Relaxed structures from a DFT study of these cases:
- a Ge dangling bond (backed by two Si and one Ge) with added H near the interface of SiO2 on relaxed Si0.25Ge0.75(001)
- a Ge dangling bond (backed by two Si and one Ge) near the interface of SiO2 on relaxed Si0.25Ge0.75(001)

They can include metastable forms and reference structures, such as a clean host or a free molecule. Learned potentials proposed many of the starting structures, and made any amorphous part.

A periodic cell (Ge70H5O72Si66, charge -1), relaxed in r2SCAN:
213
Lattice="11.2212 0 0 0 11.2212 0 0.0683 0.5976 30.4881" pbc="T T T"
O 10.597 5.539 0.083
O 11.154 0.306 0.33
O 5.393 9.277 0.439
O 3.59 11.105 0.441
Ge 6.696 1.158 0.507
Ge 1.698 7.411 0.483
Si 4.832 4.798 0.693
Si 6.709 6.362 0.695
Si 0.988 1.469 0.809
Si 10.104 10.362 0.82
Si 9.659 4.474 0.882
Si 5.917 8.342 1.691
Si 2.775 0.362 1.821
Ge 2.952 5.795 1.848
Ge 5.686 2.92 1.931
Ge 8.367 0.166 2.032
Ge 0.121 8.635 1.957
Ge 11.08 3.024 2.105
Ge 8.331 5.737 2.306
Ge 4.192 1.579 3.326
Ge 1.513 4.394 3.306
Ge 4.329 7.253 3.272
Ge 7.071 9.774 3.297
Ge 1.598 10.018 3.318
Ge 9.889 7.251 3.412
Ge 9.73 1.586 3.513
Ge 7.036 4.181 3.581
Ge 0.082 5.761 4.738
Si 2.936 8.609 4.742
Ge 5.616 11.263 4.65
Ge 0.052 0.127 4.753
Si 2.858 2.99 4.75
Ge 5.591 5.736 4.787
Si 8.501 8.59 4.813
Si 8.457 2.931 4.987
Ge 7.014 1.449 6.146
Ge 1.46 1.59 6.137
Ge 1.488 7.217 6.115
Ge 7.078 7.161 6.146
Si 4.199 4.356 6.175
Si 9.909 4.37 6.158
Si 4.247 9.966 6.15
Si 9.865 9.963 6.172
Ge 2.868 0.152 7.545
Ge 5.616 2.896 7.494
Ge 8.552 5.765 7.501
Ge 5.641 8.59 7.542
Ge 0.036 2.975 7.563
Ge 2.83 5.766 7.56
Ge 0.043 8.587 7.557
Ge 8.472 11.34 7.574
Ge 7.367 4.051 8.689
Ge 9.874 1.542 8.986
Ge 4.216 1.593 9.015
Ge 1.438 4.361 8.999
Ge 9.831 7.202 9.004
Ge 4.153 7.268 8.967
Ge 1.458 9.978 9.007
Ge 7.056 9.956 8.999
H 6.306 5.017 9.655
Si 8.536 2.913 10.362
Si 2.839 3.009 10.402
Ge 11.213 5.747 10.4
Si 2.837 8.61 10.397
Si 8.424 8.586 10.397
Ge 0.034 11.357 10.401
Ge 5.635 11.383 10.405
Ge 5.349 5.982 10.585
Si 9.794 9.967 11.741
Ge 1.45 1.62 11.794
Ge 7.074 1.625 11.78
Si 9.807 4.338 11.768
Si 4.117 4.399 11.841
Ge 1.44 7.169 11.764
Ge 7.001 7.251 11.824
Si 4.228 9.977 11.762
Ge 8.393 5.732 13.129
Ge 11.157 8.553 13.087
Ge 11.228 3.023 13.217
Ge 5.633 3.082 13.15
Ge 5.572 8.621 13.229
Ge 2.89 11.403 13.151
Ge 8.467 11.38 13.178
Ge 2.762 5.729 13.26
Ge 1.373 9.968 14.418
Ge 9.8 7.103 14.545
Ge 4.316 1.636 14.577
Ge 9.824 1.614 14.629
Ge 4.118 7.206 14.644
Ge 7.064 9.965 14.606
Ge 6.977 4.476 14.682
Ge 1.392 4.363 14.77
Si 8.488 8.55 15.931
Si 2.644 8.611 15.927
Si 8.408 3.034 15.984
Ge 0.067 11.363 15.953
Ge 5.735 11.41 16.011
Si 2.855 2.893 16.053
Ge 5.546 5.94 16.15
Ge 11.183 5.838 16.151
Ge 3.754 10.389 17.036
Si 2.024 0.875 17.129
Si 10.296 9.526 17.107
Si 7.2 1.577 17.349
Si 0.811 7.848 17.259
Si 4.247 4.315 17.388
Si 7.045 7.41 17.433
Ge 9.863 4.227 17.502
H 10.892 3.194 17.988
O 8.405 0.926 18.3
O 7.721 6.311 18.421
Si 5.539 2.693 18.546
O 3.291 5.089 18.53
O 6.474 8.576 18.466
H 3.952 10.037 18.508
O 9.874 9.951 18.652
O 1.847 0.822 18.796
O 1.011 7.723 18.914
O 4.356 1.634 18.99
Si 8.865 5.525 19.244
Si 8.998 11.099 19.378
Si 2.919 1.6 19.727
O 0.882 5.235 19.678
Si 2.37 4.635 19.783
O 9.934 6.628 19.8
O 2.261 3.053 19.886
O 6.214 3.193 19.936
Si 0.316 6.724 19.98
Si 6.647 9.178 19.959
O 7.701 10.396 20.059
O 9.967 0.626 20.467
O 8.145 4.858 20.547
O 5.206 9.71 20.516
Si 6.701 4.283 21.001
O 7.14 8.018 21.002
O 5.572 5.441 21.053
O 3.186 0.996 21.189
O 2.97 5.131 21.192
O 3.954 7.521 21.269
O 0.672 7.182 21.487
Si 4.213 5.989 21.714
Si 4.413 8.996 21.743
Si 10.556 11.469 21.937
O 3.12 9.829 22.216
O 10.053 9.951 22.157
O 0.945 11.457 22.192
O 6.843 3.512 22.402
Si 2.554 11.347 22.38
Si 6.933 7.99 22.611
O 5.527 8.768 22.929
O 9.902 1.24 23.028
Si 0.508 6.916 23.067
O 6.914 6.472 23.155
O 4.23 5.852 23.326
O 11.028 5.492 23.369
O 8.14 8.688 23.382
Si 9.662 9.151 23.492
O 10.747 8.002 23.728
O 3.096 0.649 23.814
O 1.931 7.008 23.814
Si 6.572 3.06 23.92
O 5.19 2.244 24.065
O 9.852 3.464 24.35
O 7.717 2.009 24.356
Si 9.329 1.959 24.353
Si 3.21 6.312 24.5
Si 10.15 5.002 24.638
Si 7.189 5.93 24.662
O 6.585 4.427 24.81
O 8.791 5.854 24.841
O 9.676 10.094 24.767
Si 4.085 1.384 24.871
O 2.797 5.008 25.343
O 3.931 7.388 25.46
O 9.816 1.23 25.716
O 3.186 2.435 25.695
O 6.535 7.001 25.699
O 4.775 11.584 25.94
O 11.008 5.144 25.991
Si 10.237 10.916 25.997
O 0.63 10.79 26.101
Si 3.233 3.877 26.402
Si 5.202 7.593 26.445
O 5.238 9.161 26.867
O 4.684 4.192 27.033
Si 4.526 10.588 27.214
O 9.598 10.287 27.344
O 2.918 10.43 27.354
Si 1.44 11.031 27.493
O 2.221 3.851 27.635
Si 10.766 5.081 27.582
O 1.354 1.384 27.801
O 5.032 6.703 27.786
O 9.258 5.578 27.918
O 10.973 3.559 28.141
Si 5.271 5.147 28.195
O 6.836 4.748 28.296
O 0.614 6.101 28.257
Si 1.206 2.869 28.395
O 5.05 11.171 28.647
Si 10.316 9.744 28.691
O 0.653 10.228 28.657
O 10.366 8.146 28.86
Si 8.104 5.419 29.038
Si 0.209 7.075 29.498
O 4.554 4.924 29.624
H 7.44 2.3 29.74
O 7.569 6.82 29.698
O 9.507 10.381 29.925
O 1.589 2.834 29.952
O 8.699 4.461 30.221
Si 5.118 11.329 30.292
H 2.761 9.031 30.421

A periodic cell (Ge70H5O72Si66, net moment 1 μB), relaxed in r2SCAN:
213
Lattice="11.2212 0 0 0 11.2212 0 0.0683 0.5976 30.4881" pbc="T T T"
O 10.574 5.567 0.096
O 11.136 0.325 0.346
O 3.571 11.13 0.425
Ge 6.673 1.183 0.497
Ge 1.668 7.43 0.477
O 5.371 9.306 0.453
Si 4.793 4.824 0.706
Si 6.678 6.387 0.712
Si 0.971 1.492 0.807
Si 10.081 10.381 0.819
Si 9.635 4.497 0.882
Si 5.878 8.377 1.709
Si 2.762 0.378 1.807
Ge 5.667 2.945 1.925
Ge 2.903 5.82 1.862
Ge 8.341 0.195 2.026
Ge 0.094 8.65 1.952
Ge 11.048 3.042 2.1
Ge 8.308 5.756 2.308
Ge 4.17 1.604 3.316
Ge 1.451 4.413 3.322
Ge 4.292 7.274 3.274
Ge 7.039 9.829 3.314
Ge 1.581 10.031 3.301
Ge 9.851 7.278 3.41
Ge 9.707 1.605 3.51
Ge 7.01 4.207 3.581
Ge 0.039 0.143 4.731
Ge 5.582 0.093 4.685
Si 2.822 3.003 4.738
Si 2.908 8.631 4.738
Ge 0.021 5.792 4.766
Ge 5.564 5.763 4.781
Si 8.465 8.618 4.814
Si 8.432 2.952 4.98
Ge 1.434 1.599 6.127
Si 4.173 4.36 6.141
Ge 1.466 7.224 6.112
Ge 7.05 7.183 6.148
Si 9.857 9.984 6.143
Ge 6.998 1.495 6.181
Si 9.854 4.39 6.197
Si 4.225 9.978 6.152
Ge 2.839 0.161 7.545
Ge 5.591 2.982 7.535
Ge 2.818 5.757 7.529
Ge 11.228 8.593 7.542
Ge 0.023 2.989 7.562
Ge 8.449 5.774 7.575
Ge 5.618 8.61 7.556
Ge 8.473 11.345 7.555
Ge 4.184 1.627 8.988
Ge 9.827 1.586 8.979
Ge 1.424 4.377 8.99
Ge 7.035 4.356 8.988
Ge 4.179 7.188 8.951
Ge 9.805 7.214 9.007
Ge 1.41 9.984 8.98
Ge 7.05 9.998 8.989
Si 2.766 8.55 10.346
Ge 5.652 0.258 10.368
Si 2.828 3.02 10.392
Si 8.466 2.983 10.375
Ge 11.195 5.744 10.391
Ge 5.595 5.784 10.386
Si 8.403 8.605 10.407
Ge 11.226 11.387 10.408
H 5.41 8.814 10.683
Si 4.466 9.718 11.522
Si 9.805 9.959 11.742
Ge 1.496 1.579 11.779
Ge 7.092 1.627 11.8
Si 9.846 4.303 11.771
Si 4.215 4.371 11.767
Ge 1.423 7.141 11.761
Ge 7.045 7.165 11.809
Ge 8.457 5.694 13.146
Ge 11.177 8.539 13.096
Ge 2.98 11.336 13.098
Ge 0.049 2.979 13.216
Ge 5.664 3.066 13.171
Ge 2.829 5.715 13.203
Ge 8.48 11.359 13.184
Ge 5.623 8.523 13.293
Ge 1.439 9.932 14.389
Ge 4.362 1.587 14.567
Ge 9.857 1.581 14.629
Ge 9.846 7.075 14.563
Ge 7.107 9.922 14.62
Ge 1.463 4.328 14.726
Ge 7.021 4.453 14.69
Ge 4.137 7.154 14.676
Si 2.677 8.583 15.931
Ge 0.116 11.327 15.931
Si 2.903 2.856 16.039
Si 8.449 3.01 15.99
Si 8.528 8.514 15.95
Ge 5.772 11.373 16.016
Ge 0.038 5.806 16.14
Ge 5.586 5.896 16.161
Ge 3.788 10.361 17.038
Si 2.06 0.849 17.122
Si 10.339 9.496 17.11
Si 7.235 1.552 17.349
Si 0.855 7.823 17.263
Si 4.282 4.278 17.392
Si 7.072 7.377 17.442
Ge 9.921 4.199 17.495
H 10.94 3.155 17.978
O 8.446 0.896 18.281
O 7.749 6.262 18.405
O 3.309 5.072 18.5
O 6.499 8.537 18.471
H 3.982 10.007 18.509
Si 5.567 2.657 18.56
O 9.93 9.942 18.648
O 1.873 0.801 18.782
O 1.051 7.7 18.913
O 4.385 1.595 18.992
Si 8.901 5.496 19.238
Si 9.035 11.078 19.374
Si 2.941 1.579 19.723
O 0.907 5.218 19.67
Si 2.398 4.62 19.766
O 9.962 6.612 19.773
O 2.293 3.038 19.85
O 6.247 3.165 19.941
Si 0.343 6.706 19.978
Si 6.673 9.156 19.962
O 7.733 10.369 20.036
O 9.99 0.618 20.462
O 8.18 4.824 20.535
O 5.233 9.695 20.508
Si 6.73 4.266 21.001
O 5.604 5.428 21.037
O 7.167 8.004 21.011
O 3.189 0.989 21.189
O 3.007 5.116 21.167
O 3.986 7.508 21.267
O 0.679 7.17 21.483
Si 4.245 5.975 21.705
Si 4.436 8.988 21.74
Si 10.566 11.463 21.94
O 3.14 9.821 22.206
O 10.043 9.952 22.156
O 0.954 11.436 22.194
O 6.86 3.51 22.409
Si 2.564 11.333 22.381
Si 6.949 7.98 22.62
O 5.549 8.771 22.928
O 9.914 1.246 23.02
Si 0.521 6.918 23.068
O 6.907 6.463 23.163
O 4.245 5.827 23.316
O 11.031 5.502 23.38
O 8.161 8.661 23.397
Si 9.675 9.15 23.498
O 10.78 8.02 23.73
O 3.104 0.641 23.813
O 1.953 7 23.794
Si 6.578 3.055 23.927
O 5.191 2.248 24.069
Si 9.334 1.963 24.344
O 9.838 3.474 24.332
O 7.721 1.997 24.355
Si 3.225 6.301 24.485
Si 10.145 5.006 24.639
Si 7.189 5.926 24.672
O 6.593 4.42 24.822
O 8.791 5.865 24.846
O 9.679 10.103 24.766
Si 4.085 1.384 24.871
O 2.801 5.005 25.335
O 3.941 7.385 25.441
O 9.833 1.244 25.709
O 3.18 2.429 25.698
O 6.536 6.995 25.713
O 4.772 11.584 25.941
O 10.99 5.134 26.003
Si 10.239 10.928 25.994
O 0.631 10.791 26.11
Si 3.217 3.874 26.4
Si 5.196 7.595 26.44
O 5.227 9.162 26.868
O 4.658 4.186 27.057
Si 4.52 10.59 27.211
O 9.589 10.31 27.344
O 2.913 10.443 27.374
Si 1.431 11.037 27.503
O 2.186 3.858 27.619
Si 10.737 5.085 27.59
O 1.329 1.389 27.818
O 5.006 6.711 27.785
O 9.231 5.594 27.931
O 10.944 3.569 28.164
Si 5.239 5.159 28.204
O 6.803 4.761 28.32
O 0.584 6.109 28.265
Si 1.181 2.879 28.394
O 5.053 11.178 28.644
Si 10.299 9.763 28.689
O 0.64 10.234 28.669
O 10.335 8.164 28.866
Si 8.072 5.44 29.047
Si 0.178 7.091 29.494
O 4.519 4.957 29.639
H 7.428 2.329 29.741
O 7.532 6.84 29.716
O 9.488 10.403 29.926
O 1.573 2.854 29.954
O 8.668 4.485 30.233
Si 5.101 11.35 30.28
H 2.741 9.05 30.439

A periodic cell (Ge70H5O72Si66, net moment 1 μB), relaxed in r2SCAN:
213
Lattice="11.2212 0 0 0 11.2212 0 0.0683 0.5976 30.4881" pbc="T T T"
O 10.563 5.565 0.103
O 11.137 0.316 0.337
O 3.57 11.122 0.434
Ge 6.674 1.168 0.497
Ge 1.669 7.418 0.476
O 5.364 9.293 0.452
Si 4.79 4.807 0.698
Si 6.669 6.368 0.703
Si 0.969 1.485 0.802
Si 10.084 10.372 0.815
Si 9.628 4.488 0.885
Si 5.88 8.356 1.699
Si 2.756 0.375 1.811
Ge 5.666 2.93 1.921
Ge 2.904 5.804 1.857
Ge 0.098 8.642 1.949
Ge 8.344 0.18 2.023
Ge 11.047 3.031 2.098
Ge 8.292 5.742 2.308
Ge 4.169 1.596 3.318
Ge 1.456 4.397 3.318
Ge 4.296 7.253 3.272
Ge 7.049 9.799 3.298
Ge 1.581 10.022 3.305
Ge 9.847 7.265 3.393
Ge 9.71 1.59 3.51
Ge 7.007 4.182 3.583
Ge 0.037 0.13 4.74
Si 2.828 3.001 4.748
Ge 11.229 5.774 4.741
Si 2.907 8.611 4.728
Ge 5.582 11.276 4.651
Ge 5.56 5.733 4.783
Si 8.478 8.605 4.812
Si 8.429 2.924 4.98
Ge 1.437 1.589 6.128
Ge 1.437 7.217 6.082
Ge 7.061 7.159 6.126
Si 4.229 9.96 6.137
Ge 6.99 1.44 6.15
Si 4.17 4.355 6.173
Si 9.856 4.373 6.186
Si 9.856 9.973 6.164
Ge 5.588 2.913 7.508
Ge 2.776 5.769 7.518
Ge 0.027 8.59 7.546
Ge 5.644 8.593 7.524
Ge 2.851 11.367 7.534
Ge 0.025 2.981 7.561
Ge 8.466 5.768 7.563
Ge 8.463 11.335 7.566
Ge 7.084 4.259 8.908
Ge 4.161 7.219 8.902
Ge 4.203 1.57 9.004
Ge 9.843 1.568 8.986
Ge 1.437 4.353 9
Ge 9.838 7.194 9.002
Ge 1.458 9.967 8.994
Ge 7.057 9.95 8.997
Ge 5.233 5.361 9.981
Si 2.815 2.96 10.398
Si 8.482 2.962 10.384
Ge 11.22 5.737 10.398
Si 2.861 8.588 10.394
Si 8.487 8.634 10.385
Ge 0.03 11.371 10.4
Ge 5.642 11.375 10.397
H 6.286 6.415 11.007
Si 9.836 9.984 11.747
Ge 1.446 1.59 11.796
Ge 7.087 1.597 11.787
Si 4.15 4.298 11.793
Si 9.828 4.331 11.777
Ge 1.456 7.154 11.754
Si 4.248 9.966 11.756
Ge 7.2 7.35 11.94
Ge 11.199 8.548 13.092
Ge 2.912 11.387 13.15
Ge 11.245 3.008 13.218
Ge 5.67 3.056 13.165
Ge 2.83 5.724 13.211
Ge 8.477 5.722 13.192
Ge 5.59 8.627 13.241
Ge 8.495 11.377 13.189
Ge 1.407 9.96 14.426
Ge 4.348 1.61 14.582
Ge 9.848 1.61 14.646
Ge 9.877 7.096 14.586
Ge 4.152 7.19 14.643
Ge 7.104 9.954 14.617
Ge 1.455 4.345 14.734
Ge 7.005 4.47 14.691
Si 8.525 8.532 15.944
Si 2.68 8.603 15.927
Si 2.894 2.876 16.049
Si 8.438 3.034 15.997
Ge 0.094 11.35 15.957
Ge 5.767 11.393 16.025
Ge 0.052 5.821 16.165
Ge 5.574 5.926 16.153
Ge 3.783 10.378 17.043
Si 2.05 0.864 17.13
Si 10.327 9.515 17.121
Si 0.858 7.844 17.275
Si 7.227 1.575 17.357
Si 4.272 4.305 17.392
Si 7.071 7.395 17.438
Ge 9.915 4.217 17.504
H 10.926 3.165 17.986
O 8.435 0.911 18.287
O 7.746 6.28 18.404
O 3.303 5.091 18.508
O 6.5 8.557 18.465
H 3.977 10.021 18.513
Si 5.559 2.683 18.56
O 9.905 9.945 18.659
O 1.87 0.809 18.791
O 1.047 7.726 18.926
O 4.375 1.622 18.988
Si 8.895 5.516 19.242
Si 9.02 11.091 19.382
Si 2.934 1.598 19.726
O 0.901 5.239 19.672
O 2.276 3.053 19.848
Si 2.389 4.636 19.77
O 9.957 6.632 19.779
O 6.234 3.187 19.944
Si 0.337 6.727 19.985
Si 6.664 9.169 19.961
O 7.716 10.389 20.046
O 9.981 0.629 20.466
O 8.171 4.844 20.538
O 5.22 9.7 20.502
Si 6.723 4.283 21.006
O 5.597 5.444 21.045
O 7.157 8.014 21.005
O 3.191 1.009 21.192
O 2.999 5.12 21.174
O 3.968 7.516 21.265
O 0.675 7.183 21.492
Si 4.234 5.986 21.71
Si 4.423 8.995 21.735
Si 10.564 11.473 21.941
O 3.13 9.833 22.197
O 10.051 9.958 22.156
O 0.953 11.455 22.189
O 6.857 3.52 22.41
Si 2.561 11.347 22.378
Si 6.941 7.991 22.615
O 5.537 8.776 22.922
O 9.91 1.249 23.025
Si 0.515 6.926 23.075
O 6.908 6.475 23.163
O 4.237 5.842 23.321
O 11.032 5.505 23.382
O 8.15 8.681 23.387
Si 9.667 9.159 23.495
O 10.763 8.02 23.734
O 3.104 0.644 23.813
O 1.944 7.015 23.806
Si 6.576 3.062 23.927
O 5.19 2.252 24.07
Si 9.331 1.967 24.349
O 9.841 3.477 24.336
O 7.718 2.006 24.357
Si 3.217 6.31 24.492
Si 10.145 5.009 24.64
Si 7.188 5.933 24.671
O 6.589 4.429 24.82
O 8.79 5.867 24.844
O 9.671 10.11 24.764
Si 4.084 1.387 24.871
O 2.791 5.009 25.334
O 3.937 7.386 25.453
O 9.827 1.246 25.714
O 3.176 2.432 25.694
O 6.536 7.001 25.713
O 4.77 11.587 25.944
O 10.991 5.138 26.004
Si 10.234 10.93 25.995
O 0.626 10.791 26.106
Si 3.212 3.876 26.396
Si 5.197 7.595 26.447
O 5.23 9.162 26.871
O 4.656 4.191 27.046
Si 4.518 10.589 27.212
O 9.587 10.305 27.342
O 2.911 10.434 27.366
Si 1.43 11.031 27.498
O 2.186 3.855 27.619
Si 10.736 5.076 27.59
O 1.336 1.382 27.816
O 5.014 6.709 27.791
O 9.229 5.581 27.93
O 10.943 3.556 28.155
Si 5.239 5.152 28.201
O 6.802 4.747 28.318
O 0.582 6.095 28.274
Si 1.183 2.873 28.391
O 5.044 11.175 28.647
Si 10.3 9.754 28.685
O 0.64 10.226 28.663
O 10.337 8.155 28.859
Si 8.071 5.425 29.045
Si 0.174 7.082 29.499
O 4.515 4.941 29.632
H 7.427 2.314 29.74
O 7.532 6.825 29.713
O 9.49 10.39 29.924
O 1.573 2.849 29.951
O 8.669 4.47 30.231
Si 5.098 11.339 30.285
H 2.743 9.035 30.432

A periodic cell (Ge70H5O72Si66, net moment 1 μB), relaxed in r2SCAN:
213
Lattice="11.2212 0 0 0 11.2212 0 0.0683 0.5976 30.4881" pbc="T T T"
O 10.598 5.545 0.094
O 11.156 0.299 0.338
O 5.396 9.291 0.442
O 3.591 11.111 0.437
Ge 6.69 1.166 0.489
Ge 1.693 7.409 0.469
Si 4.819 4.808 0.697
Si 6.707 6.37 0.701
Si 0.986 1.47 0.802
Si 10.102 10.352 0.808
Si 9.655 4.477 0.88
Si 5.916 8.357 1.69
Si 2.778 0.366 1.813
Ge 5.688 2.927 1.919
Ge 2.932 5.801 1.854
Ge 0.122 8.63 1.946
Ge 8.359 0.162 2.003
Ge 11.067 3.018 2.097
Ge 8.329 5.735 2.309
Ge 4.192 1.593 3.321
Ge 1.479 4.39 3.312
Ge 4.345 7.247 3.252
Ge 7.064 9.808 3.309
Ge 1.607 10.009 3.301
Ge 9.883 7.256 3.404
Ge 9.729 1.556 3.488
Ge 7.037 4.175 3.578
Ge 0.058 0.116 4.735
Si 2.846 2.995 4.747
Si 2.971 8.609 4.701
Ge 5.606 11.296 4.684
Ge 5.593 5.732 4.779
Ge 0.054 5.768 4.755
Si 8.497 8.599 4.807
Si 8.459 2.892 4.952
Ge 1.452 1.581 6.122
Si 9.88 4.329 6.148
Ge 1.541 7.206 6.059
Ge 7.079 7.165 6.132
Si 4.247 9.961 6.149
Ge 7.015 1.472 6.188
Si 4.198 4.353 6.164
Si 9.87 9.963 6.16
Ge 2.856 0.148 7.54
Ge 8.458 5.683 7.496
Ge 0.123 8.591 7.473
Ge 5.646 8.583 7.542
Ge 0.043 2.969 7.558
Ge 5.603 2.953 7.55
Ge 2.84 5.762 7.551
Ge 8.481 11.33 7.586
Ge 10.109 6.932 8.728
Ge 4.198 1.587 9.011
Ge 9.845 1.579 8.991
Ge 1.483 4.321 8.991
Ge 7.056 4.334 8.987
Ge 4.223 7.196 8.974
Ge 1.455 9.97 9
Ge 7 10.007 9.003
H 9.143 7.912 9.743
Si 2.859 2.984 10.402
Si 8.466 2.969 10.384
Ge 0.063 5.672 10.4
Ge 5.608 5.761 10.379
Si 2.859 8.59 10.392
Ge 5.61 11.407 10.413
Ge 11.235 11.377 10.416
Si 8.18 8.835 10.655
Ge 1.45 1.62 11.8
Ge 7.072 1.614 11.801
Si 9.808 4.338 11.774
Si 4.205 4.38 11.774
Ge 1.44 7.172 11.753
Ge 6.948 7.19 11.847
Si 4.225 9.973 11.767
Si 9.789 10.042 11.819
Ge 11.161 8.553 13.091
Ge 11.227 3.023 13.226
Ge 5.646 3.072 13.171
Ge 2.812 5.733 13.211
Ge 8.415 5.741 13.15
Ge 5.528 8.587 13.244
Ge 2.888 11.398 13.159
Ge 8.472 11.427 13.245
Ge 1.372 9.97 14.427
Ge 4.327 1.619 14.585
Ge 9.822 7.103 14.564
Ge 7.066 9.938 14.59
Ge 9.83 1.649 14.682
Ge 1.436 4.357 14.734
Ge 6.987 4.481 14.694
Ge 4.097 7.198 14.678
Si 8.49 8.543 15.937
Si 2.632 8.613 15.942
Si 8.415 3.062 16.02
Ge 0.067 11.362 15.967
Ge 5.743 11.383 16.011
Si 2.871 2.885 16.054
Ge 11.231 5.835 16.147
Ge 5.549 5.935 16.16
Ge 3.756 10.384 17.044
Si 2.028 0.871 17.135
Si 10.287 9.526 17.119
Si 7.204 1.57 17.349
Si 0.812 7.857 17.274
Si 4.255 4.307 17.397
Si 7.047 7.407 17.441
Ge 9.893 4.24 17.518
H 10.906 3.188 17.994
O 8.412 0.918 18.288
O 7.734 6.306 18.414
O 3.288 5.086 18.521
O 6.478 8.575 18.465
H 3.954 10.03 18.514
Si 5.54 2.681 18.555
O 9.865 9.944 18.66
O 1.848 0.816 18.796
O 1.014 7.733 18.922
O 4.353 1.629 18.994
Si 8.879 5.537 19.255
Si 8.993 11.099 19.384
Si 2.914 1.6 19.733
O 0.884 5.246 19.673
Si 2.369 4.636 19.78
O 9.94 6.645 19.809
O 2.253 3.053 19.868
O 6.232 3.186 19.932
Si 0.323 6.734 19.992
Si 6.641 9.18 19.963
O 7.688 10.405 20.055
O 9.963 0.628 20.465
O 8.152 4.856 20.542
O 5.197 9.705 20.508
Si 6.709 4.28 21.002
O 5.575 5.433 21.048
O 7.139 8.021 21.002
O 3.178 1 21.194
O 2.976 5.123 21.185
O 3.955 7.515 21.264
O 0.684 7.187 21.495
Si 4.216 5.984 21.713
Si 4.406 8.992 21.741
Si 10.551 11.467 21.938
O 10.046 9.948 22.148
O 3.113 9.827 22.209
O 0.939 11.456 22.19
O 6.852 3.508 22.401
Si 2.547 11.344 22.383
Si 6.929 7.993 22.612
O 5.522 8.77 22.925
O 9.893 1.236 23.026
Si 0.512 6.92 23.076
O 6.909 6.474 23.153
O 4.227 5.849 23.324
O 11.034 5.494 23.372
O 8.135 8.69 23.384
Si 9.658 9.152 23.488
O 10.743 8.004 23.728
O 3.092 0.646 23.815
O 1.933 7.017 23.824
Si 6.571 3.058 23.92
O 5.188 2.244 24.057
O 9.853 3.463 24.337
O 7.715 2.01 24.364
Si 9.327 1.959 24.352
Si 3.212 6.314 24.501
Si 10.149 4.999 24.632
Si 7.188 5.928 24.659
O 6.578 4.428 24.808
O 8.79 5.85 24.836
O 9.677 10.103 24.757
Si 4.084 1.384 24.866
O 2.796 5.011 25.345
O 3.938 7.387 25.461
O 9.822 1.234 25.716
O 3.188 2.435 25.695
O 6.54 6.998 25.702
O 4.775 11.584 25.935
O 11 5.135 25.992
Si 10.239 10.919 25.989
O 0.633 10.789 26.098
Si 3.229 3.877 26.4
Si 5.208 7.595 26.443
O 5.246 9.162 26.866
O 4.675 4.195 27.043
Si 4.527 10.586 27.203
O 9.599 10.284 27.335
O 2.921 10.424 27.355
Si 1.442 11.024 27.488
O 2.213 3.848 27.631
Si 10.758 5.069 27.58
O 1.354 1.374 27.81
O 5.035 6.711 27.791
O 9.254 5.574 27.926
O 10.965 3.549 28.145
Si 5.262 5.154 28.198
O 6.824 4.747 28.313
O 0.608 6.085 28.262
Si 1.202 2.863 28.389
O 5.051 11.174 28.64
Si 10.318 9.736 28.677
O 0.655 10.216 28.653
O 10.361 8.139 28.855
Si 8.096 5.418 29.041
Si 0.202 7.068 29.49
O 4.543 4.942 29.631
H 7.443 2.314 29.732
O 7.566 6.82 29.711
O 9.51 10.371 29.917
O 1.586 2.834 29.95
O 8.691 4.463 30.229
Si 5.115 11.335 30.277
H 2.764 9.031 30.428
